Relaxed crystal structures

ZnAl2SnAs4 (I-4), relaxed in r2SCAN+rVV10:
{"group": "I-4", "cell": {"a": 5.753, "c": 11.496}, "sites": [["Al", "2a", 0, 0, 0], ["Zn", "2c", 0, 0.5, 0.25], ["Sn", "2b", 0, 0, 0.5], ["Al", "2d", 0, 0.5, 0.75], ["As", "8g", 0.2617, 0.2618, 0.3687]]}

ZnAl2SnSb4 (I-4), relaxed in r2SCAN+rVV10:
{"group": "I-4", "cell": {"a": 6.222, "c": 12.436}, "sites": [["Al", "2a", 0, 0, 0], ["Zn", "2c", 0, 0.5, 0.25], ["Sn", "2b", 0, 0, 0.5], ["Al", "2d", 0, 0.5, 0.75], ["Sb", "8g", 0.2578, 0.2632, 0.3681]]}

MgAl2SnSb4 (I-4), relaxed in r2SCAN+rVV10:
{"group": "I-4", "cell": {"a": 6.332, "c": 12.589}, "sites": [["Al", "2a", 0, 0, 0], ["Mg", "2c", 0, 0.5, 0.25], ["Sn", "2b", 0, 0, 0.5], ["Al", "2d", 0, 0.5, 0.75], ["Sb", "8g", 0.2681, 0.2527, 0.3722]]}

Al4SnSb2Te (I-4), relaxed in r2SCAN+rVV10:
{"group": "I-4", "cell": {"a": 6.21, "c": 12.284}, "sites": [["Sb", "2a", 0, 0, 0], ["Te", "2c", 0, 0.5, 0.25], ["Sn", "2b", 0, 0, 0.5], ["Sb", "2d", 0, 0.5, 0.75], ["Al", "8g", 0.2529, 0.2417, 0.3805]]}

Li2ZnSnTe4 (I-4), relaxed in r2SCAN+rVV10:
{"group": "I-4", "cell": {"a": 6.384, "c": 12.142}, "sites": [["Li", "2a", 0, 0, 0], ["Zn", "2c", 0, 0.5, 0.25], ["Sn", "2b", 0, 0, 0.5], ["Li", "2d", 0, 0.5, 0.75], ["Te", "8g", 0.2448, 0.2563, 0.3689]]}

LiAgZnSnTe4 (I-4), relaxed in r2SCAN+rVV10:
{"group": "I-4", "cell": {"a": 6.392, "c": 12.182}, "sites": [["Ag", "2a", 0, 0, 0], ["Zn", "2c", 0, 0.5, 0.25], ["Sn", "2b", 0, 0, 0.5], ["Li", "2d", 0, 0.5, 0.75], ["Te", "8g", 0.2439, 0.2545, 0.3673]]}

Li2Sn2Te3 (R-3m), relaxed in r2SCAN:
{"group": "R-3m", "cell": {"a": 4.569, "c": 33.385}, "sites": [["Te", "3a", 0, 0, 0], ["Te", "6c", 0, 0, 0.2231], ["Sn", "6c", 0, 0, 0.3875], ["Li", "6c", 0, 0, 0.1384]]}

Li2Ca2Sn2Te5 (P-3m1), relaxed in r2SCAN+rVV10:
{"group": "P-3m1", "cell": {"a": 4.507, "c": 18.469}, "sites": [["Te", "1a", 0, 0, 0], ["Sn", "2d", "1/3", "2/3", 0.0984], ["Te", "2d", "1/3", "2/3", 0.8009], ["Ca", "2c", 0, 0, 0.2991], ["Te", "2d", "1/3", "2/3", 0.3981], ["Li", "2d", "1/3", "2/3", 0.5501]]}

Li2Sr2Sn2Te5 (P-3m1), relaxed in r2SCAN+rVV10:
{"group": "P-3m1", "cell": {"a": 4.593, "c": 18.885}, "sites": [["Te", "1a", 0, 0, 0], ["Sn", "2d", "1/3", "2/3", 0.0945], ["Te", "2d", "1/3", "2/3", 0.8092], ["Sr", "2c", 0, 0, 0.2964], ["Te", "2d", "1/3", "2/3", 0.4013], ["Li", "2d", "1/3", "2/3", 0.5498]]}

Li2Ca2MgSn2Te6 (R-3m), relaxed in r2SCAN+rVV10:
{"group": "R-3m", "cell": {"a": 4.459, "c": 65.643}, "sites": [["Mg", "3a", 0, 0, 0], ["Te", "6c", 0, 0, 0.3576], ["Sn", "6c", 0, 0, 0.2802], ["Te", "6c", 0, 0, 0.0815], ["Ca", "6c", 0, 0, 0.4431], ["Te", "6c", 0, 0, 0.1954], ["Li", "6c", 0, 0, 0.1527]]}

MgTe (P63mc), relaxed in r2SCAN+rVV10:
{"group": "P6_3mc", "cell": {"a": 4.56, "c": 7.425}, "sites": [["Mg", "2b", "1/3", "2/3", 0], ["Te", "2b", "1/3", "2/3", 0.3762]]}

Li2Ca2MgSn2Te6 (R3m), relaxed in r2SCAN+rVV10:
{"group": "R3m", "cell": {"a": 4.453, "c": 65.592}, "sites": [["Sn", "3a", 0, 0, 0], ["Te", "3a", 0, 0, 0.6388], ["Sn", "3a", 0, 0, 0.2774], ["Te", "3a", 0, 0, 0.9154], ["Ca", "3a", 0, 0, 0.5536], ["Te", "3a", 0, 0, 0.1922], ["Li", "3a", 0, 0, 0.1493], ["Te", "3a", 0, 0, 0.3621], ["Mg", "3a", 0, 0, 0.7199], ["Te", "3a", 0, 0, 0.0777], ["Ca", "3a", 0, 0, 0.4396], ["Te", "3a", 0, 0, 0.8012], ["Li", "3a", 0, 0, 0.844]]}

Li2Ca2MgSn2Te6 (R3m), relaxed in r2SCAN+rVV10:
{"group": "R3m", "cell": {"a": 4.529, "c": 66.63}, "sites": [["Te", "3a", 0, 0, 0], ["Sn", "3a", 0, 0, 0.6927], ["Te", "3a", 0, 0, 0.3888], ["Ca", "3a", 0, 0, 0.0813], ["Te", "3a", 0, 0, 0.7768], ["Li", "3a", 0, 0, 0.4568], ["Mg", "3a", 0, 0, 0.8201], ["Te", "3a", 0, 0, 0.4991], ["Li", "3a", 0, 0, 0.5418], ["Sn", "3a", 0, 0, 0.3049], ["Te", "3a", 0, 0, 0.6119], ["Ca", "3a", 0, 0, 0.9159], ["Te", "3a", 0, 0, 0.2232]]}
